Relaxed crystal structures

BiAlS3 (Pnma), relaxed in r2SCAN:
{"group": "Pnma", "cell": {"a": 8.818, "b": 3.718, "c": 13.107}, "sites": [["Al", "4c", 0.1477, 0.25, 0.0448], ["Bi", "4c", 0.0195, 0.25, 0.6565], ["S", "4c", 0.1749, 0.25, 0.4834], ["S", "4c", 0.2812, 0.25, 0.2038], ["S", "4c", 0.5039, 0.25, 0.6059]]}

LaBiAl2S6 (Pmn21), relaxed in r2SCAN:
{"group": "Pmn2_1", "cell": {"a": 3.871, "b": 8.943, "c": 13.098}, "sites": [["Al", "2a", 0, 0.8437, 0.047], ["Al", "2a", 0, 0.3861, 0.4189], ["Bi", "2a", 0, 0.7802, 0.6265], ["La", "2a", 0, 0.1944, 0.833], ["S", "2a", 0, 0.9667, 0.4757], ["S", "2a", 0, -0.0282, 0.1991], ["S", "2a", 0, 0.3104, 0.5852], ["S", "2a", 0, 0.3629, 0.0317], ["S", "2a", 0, 0.5752, 0.3113], ["S", "2a", 0, 0.7496, 0.8784]]}

YBiAl2S6 (Pmn21), relaxed in r2SCAN:
{"group": "Pmn2_1", "cell": {"a": 3.739, "b": 8.582, "c": 12.729}, "sites": [["Al", "2a", 0, 0.8723, 0.047], ["Al", "2a", 0, 0.4183, 0.4453], ["Bi", "2a", 0, 0.7568, 0.6448], ["Y", "2a", 0, 0.2063, 0.8283], ["S", "2a", 0, 0.9401, 0.4773], ["S", "2a", 0, 0.0064, 0.2077], ["S", "2a", 0, 0.2795, 0.6044], ["S", "2a", 0, 0.3886, 0.019], ["S", "2a", 0, 0.5744, 0.3013], ["S", "2a", 0, 0.7357, 0.8896]]}

LaBi2Al5S12 (I41/acd), relaxed in r2SCAN:
{"group": "I4_1/acd", "origin": 2, "cell": {"a": 15.081, "c": 15.117}, "sites": [["La", "8b", 0, 0.25, 0.125], ["Bi", "16e", 0.1262, 0, 0.25], ["Al", "16c", 0, 0, 0], ["Al", "8a", 0, 0.25, 0.375], ["Al", "16e", 0.3757, 0, 0.25], ["S", "32g", -0.0296, 0.0541, 0.1482], ["S", "32g", 0.1488, -0.0296, 0.0543], ["S", "32g", 0.0552, 0.1472, -0.0323]]}

Ba2BiAlS5 (Pnma), relaxed in r2SCAN:
{"group": "Pnma", "cell": {"a": 12.252, "b": 8.939, "c": 9.046}, "sites": [["Ba", "8d", 0.1768, 0.0084, 0.1155], ["Bi", "4c", 0.4829, 0.25, 0.9646], ["Al", "4c", 0.4049, 0.25, 0.3229], ["S", "4c", 0.2278, 0.25, 0.3769], ["S", "4c", 0.5041, 0.25, 0.5248], ["S", "4c", 0.2876, 0.25, 0.8708], ["S", "8d", 0.4442, 0.051, 0.1765]]}

Ba2BiAlSe5 (Pnma), relaxed in r2SCAN:
{"group": "Pnma", "cell": {"a": 12.809, "b": 9.226, "c": 9.417}, "sites": [["Ba", "8d", 0.1757, 0.0078, 0.118], ["Bi", "4c", 0.4765, 0.25, 0.9715], ["Al", "4c", 0.4023, 0.25, 0.3271], ["Se", "4c", 0.2227, 0.25, 0.3821], ["Se", "4c", 0.5048, 0.25, 0.5313], ["Se", "4c", 0.2814, 0.25, 0.8725], ["Se", "8d", 0.4407, 0.0435, 0.1796]]}

Ba2BiAlTe5 (Pnma), relaxed in r2SCAN:
{"group": "Pnma", "cell": {"a": 13.807, "b": 9.729, "c": 10.084}, "sites": [["Ba", "8d", 0.1748, 0.0073, 0.1193], ["Bi", "4c", 0.47, 0.25, 0.9781], ["Al", "4c", 0.3985, 0.25, 0.3302], ["Te", "4c", 0.2156, 0.25, 0.3865], ["Te", "4c", 0.505, 0.25, 0.5382], ["Te", "4c", 0.2759, 0.25, 0.8727], ["Te", "8d", 0.4372, 0.0339, 0.1806]]}

Ba2BiAlTe3Se2 (Pnma), relaxed in r2SCAN:
{"group": "Pnma", "cell": {"a": 13.259, "b": 9.469, "c": 10.013}, "sites": [["Ba", "8d", 0.1677, 0.0096, 0.1154], ["Bi", "4c", 0.4755, 0.25, 0.988], ["Al", "4c", 0.3902, 0.25, 0.3333], ["Se", "4c", 0.2168, 0.25, 0.3742], ["Se", "4c", 0.4954, 0.25, 0.5205], ["Te", "4c", 0.2767, 0.25, 0.8702], ["Te", "8d", 0.4339, 0.0245, 0.187]]}

Ba2BiAlTe2Se3 (Pnma), relaxed in r2SCAN:
{"group": "Pnma", "cell": {"a": 13.225, "b": 9.382, "c": 9.738}, "sites": [["Ba", "8d", 0.1716, 0.0083, 0.1149], ["Bi", "4c", 0.4634, 0.25, 0.98], ["Al", "4c", 0.3929, 0.25, 0.3371], ["Se", "4c", 0.2187, 0.25, 0.3817], ["Se", "4c", 0.4989, 0.25, 0.5283], ["Se", "4c", 0.278, 0.25, 0.8738], ["Te", "8d", 0.4337, 0.0218, 0.1891]]}

Ba2BiAlTe3Se2 (P21/c), relaxed in r2SCAN:
{"group": "P2_1/n", "cell": {"a": 9.955, "b": 13.389, "c": 9.448, "beta": 90.85}, "sites": [["Ba", "4e", 0.1105, 0.1708, 0.004], ["Ba", "4e", 0.1169, 0.1629, 0.4905], ["Bi", "4e", 0.9822, 0.472, 0.2456], ["Al", "4e", 0.3248, 0.402, 0.241], ["Te", "4e", 0.3849, 0.214, 0.2441], ["Se", "4e", 0.5186, 0.5005, 0.2463], ["Te", "4e", 0.8676, 0.2739, 0.2481], ["Se", "4e", 0.1769, 0.4342, 0.0429], ["Te", "4e", 0.1833, 0.4338, 0.4724]]}

Ba2BiAlTe3Se2 (Cmc21), relaxed in r2SCAN:
{"group": "Cmc2_1", "cell": {"a": 4.447, "b": 20.463, "c": 13.602}, "sites": [["Ba", "4a", 0, 0.6054, 0.437], ["Ba", "4a", 0, 0.618, 0.0568], ["Bi", "4a", 0, 0.2934, 0.2275], ["Al", "4a", 0, 0.9367, 0.3294], ["Te", "4a", 0, 0.4636, 0.2227], ["Te", "4a", 0, 0.1498, 0.2496], ["Te", "4a", 0, 0.7908, 0.0713], ["Se", "4a", 0, 0.8242, 0.3789], ["Se", "4a", 0, -0.0067, 0.4808]]}
